Relaxed crystal structures

BeSe (P63mc), relaxed in HSE06:
{"group": "P6_3mc", "cell": {"a": 3.633, "c": 5.979}, "sites": [["Be", "2b", "1/3", "2/3", 0], ["Se", "2b", "1/3", "2/3", 0.3741]]}

BeSe (P42/mnm), relaxed in HSE06:
{"group": "P4_2/mnm", "cell": {"a": 6.256, "c": 3.656}, "sites": [["Be", "4f", 0.3306, 0.3306, 0], ["Se", "4g", 0.3098, 0.6902, 0]]}
